Relaxed surfaces of Pt5TiAl (P4/mmm)

Miller indices refer to the conventional cell with roughly a = 3.9 Å, c = 7.0 Å. A slab's termination, or an adsorbate's site, needn't be the most stable one. Unless it was free, the lattice is the bulk crystal's, which may come from another functional.

A (001) slab (4 Al, 20 Pt and 4 Ti atoms), relaxed in r2SCAN:
28
Lattice="5.5684 0 0 0 5.5684 0 0 0 28.7446" pbc="T T F"
Al 0 0 7.626
Pt 1.44 1.44 8.949
Pt 4.129 1.44 8.949
Pt 1.44 4.129 8.949
Pt 4.129 4.129 8.949
Pt 0 0 10.808
Ti 2.784 0 10.87
Ti 0 2.784 10.87
Pt 2.784 2.784 10.896
Pt 1.385 1.385 12.806
Pt 4.184 1.385 12.806
Pt 1.385 4.184 12.806
Pt 4.184 4.184 12.806
Al 0 0 14.389
Al 2.784 2.784 14.355
Pt 1.4 1.4 15.939
Pt 4.169 1.4 15.939
Pt 1.4 4.169 15.939
Pt 4.169 4.169 15.939
Pt 0 0 17.848
Ti 2.784 0 17.875
Ti 0 2.784 17.875
Pt 2.784 2.784 17.936
Pt 1.344 1.344 19.795
Pt 4.224 1.344 19.795
Pt 1.344 4.224 19.795
Pt 4.224 4.224 19.795
Al 2.784 2.784 21.118

A (001) slab (2 Al, 10 Pt and 2 Ti atoms), relaxed in r2SCAN with the first 7 atoms held:
14
Lattice="3.9374 0 0 0 3.9374 0 0 0 27.176" pbc="T T F"
Pt 0 0 10.861
Ti 1.969 1.969 10.861
Pt 1.969 0 12.804
Pt 0 1.969 12.804
Al 0 0 14.372
Pt 1.969 0 15.941
Pt 0 1.969 15.941
Al 0 0 7.483
Pt 1.969 0 8.897
Pt 0 1.969 8.897
Pt 0 0 17.908
Ti 1.969 1.969 17.889
Pt 1.969 0 19.724
Pt 0 1.969 19.724

A (112) slab (5 Al, 25 Pt and 5 Ti atoms), relaxed in r2SCAN:
35
Lattice="5.5684 0 0 0 8.9621 0 0 0 23.6587" pbc="T T F"
Al 2.784 1.008 7.442
Pt 1.349 3.186 7.382
Pt 4.22 3.186 7.382
Pt 0 5.486 7.398
Pt 1.398 7.844 7.62
Pt 4.17 7.844 7.62
Ti 2.784 5.546 7.687
Pt 1.389 1.362 9.507
Pt 4.179 1.362 9.507
Ti 0 3.772 9.583
Al 0 8.256 9.623
Pt 2.784 3.736 9.653
Pt 1.378 6.141 9.824
Pt 4.191 6.141 9.824
Pt 1.39 8.631 11.698
Pt 4.178 8.631 11.698
Pt 0 2.043 11.829
Ti 2.784 2.043 11.829
Al 2.784 6.524 11.829
Pt 1.39 4.416 11.961
Pt 4.178 4.416 11.961
Pt 1.378 6.906 13.835
Pt 4.191 6.906 13.835
Pt 2.784 0.35 14.005
Al 0 4.791 14.035
Ti 0 0.313 14.075
Pt 1.389 2.723 14.151
Pt 4.179 2.723 14.151
Pt 1.398 5.203 16.038
Pt 4.17 5.203 16.038
Ti 2.784 7.501 15.972
Al 2.784 3.078 16.217
Pt 1.349 0.899 16.276
Pt 4.22 0.899 16.276
Pt 0 7.562 16.261

A (113) slab (12 Al, 60 Pt and 12 Ti atoms), relaxed in r2SCAN:
84
Lattice="5.5684 0 0 0 21.8246 0 0 0 25.4501" pbc="T T F"
Al 0 2.578 7.519
Pt 1.461 4.539 7.699
Pt 4.107 4.539 7.699
Pt 1.387 15.38 7.778
Pt 4.181 15.38 7.778
Pt 2.784 6.772 8.17
Pt 0 17.57 8.186
Ti 0 6.716 8.476
Ti 2.784 17.595 8.537
Pt 1.382 8.981 8.888
Pt 4.186 8.981 8.888
Pt 1.399 19.805 8.855
Pt 4.169 19.805 8.855
Al 2.784 0.068 9.045
Al 0 11.073 9.082
Pt 1.422 2.157 9.413
Pt 4.146 2.157 9.413
Pt 1.417 13.147 9.46
Pt 4.152 13.147 9.46
Pt 0 4.465 10.033
Ti 2.784 4.542 9.982
Ti 0 15.465 9.996
Pt 2.784 15.395 10.077
Pt 1.407 6.806 10.67
Pt 4.161 6.806 10.67
Pt 1.373 17.733 10.73
Pt 4.195 17.733 10.73
Al 2.784 8.92 10.916
Al 0 19.854 10.915
Pt 1.396 0.077 11.202
Pt 4.172 0.077 11.202
Pt 1.397 10.987 11.197
Pt 4.171 10.987 11.197
Pt 2.784 2.382 11.83
Pt 0 13.266 11.836
Ti 0 2.373 11.853
Ti 2.784 13.274 11.856
Pt 1.392 4.679 12.43
Pt 4.176 4.679 12.43
Pt 1.389 15.586 12.447
Pt 4.179 15.586 12.447
Al 0 6.787 12.695
Al 2.784 17.683 12.755
Pt 1.395 8.883 13.003
Pt 4.173 8.883 13.003
Pt 1.392 19.79 13.02
Pt 4.176 19.79 13.02
Pt 0 0.262 13.62
Ti 2.784 0.271 13.597
Ti 0 11.195 13.595
Pt 2.784 11.203 13.614
Pt 1.388 2.568 14.248
Pt 4.18 2.568 14.248
Pt 1.387 13.482 14.253
Pt 4.181 13.482 14.253
Al 2.784 4.615 14.535
Al 0 15.549 14.535
Pt 1.411 6.736 14.72
Pt 4.158 6.736 14.72
Pt 1.377 17.664 14.781
Pt 4.192 17.664 14.781
Pt 0 9.074 15.373
Pt 2.784 20.004 15.417
Ti 2.784 9.004 15.454
Ti 0 19.927 15.468
Pt 1.362 0.488 16.037
Pt 4.206 0.488 16.037
Pt 1.367 11.322 15.99
Pt 4.201 11.322 15.99
Al 0 2.576 16.405
Al 2.784 13.396 16.368
Pt 1.385 4.664 16.595
Pt 4.183 4.664 16.595
Pt 1.402 15.489 16.562
Pt 4.166 15.489 16.562
Ti 0 6.874 16.913
Ti 2.784 17.753 16.974
Pt 2.784 6.9 17.264
Pt 0 17.697 17.28
Pt 1.397 9.089 17.672
Pt 4.171 9.089 17.672
Pt 1.323 19.931 17.751
Pt 4.246 19.931 17.751
Al 2.784 0.066 17.931

A (111) slab (8 Al, 40 Pt and 8 Ti atoms), relaxed in r2SCAN:
56
Lattice="5.5684 0 0 0 15.1082 0 0 0 25.0528" pbc="T T F"
Pt 1.405 0.945 7.861
Pt 4.163 0.945 7.861
Al 0 2.903 8.006
Pt 1.447 8.953 8.342
Pt 4.122 8.953 8.342
Pt 2.784 13.845 8.585
Pt 0 6.701 8.675
Ti 0 13.973 8.75
Ti 2.784 6.794 8.929
Pt 1.4 4.475 9.215
Pt 4.168 4.475 9.215
Pt 1.447 11.647 9.168
Pt 4.122 11.647 9.168
Al 2.784 2.296 9.563
Al 0 9.846 10.133
Pt 1.414 0.261 10.534
Pt 4.154 0.261 10.534
Pt 1.382 7.872 10.872
Pt 4.186 7.872 10.872
Pt 0 12.989 11.094
Ti 2.784 12.995 11.09
Ti 0 5.563 11.218
Pt 2.784 5.533 11.368
Pt 1.412 3.127 11.633
Pt 4.156 3.127 11.633
Pt 1.394 10.777 11.969
Pt 4.175 10.777 11.969
Al 0 1.182 12.346
Al 2.784 8.795 12.707
Pt 1.391 14.308 13.083
Pt 4.178 14.308 13.083
Pt 1.372 6.85 13.42
Pt 4.196 6.85 13.42
Pt 0 4.445 13.684
Ti 2.784 4.415 13.834
Ti 0 12.09 13.963
Pt 2.784 12.096 13.959
Pt 1.402 2.105 14.181
Pt 4.167 2.105 14.181
Pt 1.37 9.716 14.518
Pt 4.198 9.716 14.518
Al 2.784 0.131 14.92
Al 0 7.682 15.49
Pt 1.384 5.502 15.838
Pt 4.184 5.502 15.838
Pt 1.337 13.439 15.884
Pt 4.231 13.439 15.884
Ti 0 3.184 16.124
Ti 2.784 11.113 16.303
Pt 2.784 3.277 16.378
Pt 0 11.241 16.468
Pt 1.338 1.024 16.711
Pt 4.231 1.024 16.711
Al 2.784 7.074 17.047
Pt 1.379 9.033 17.192
Pt 4.19 9.033 17.192
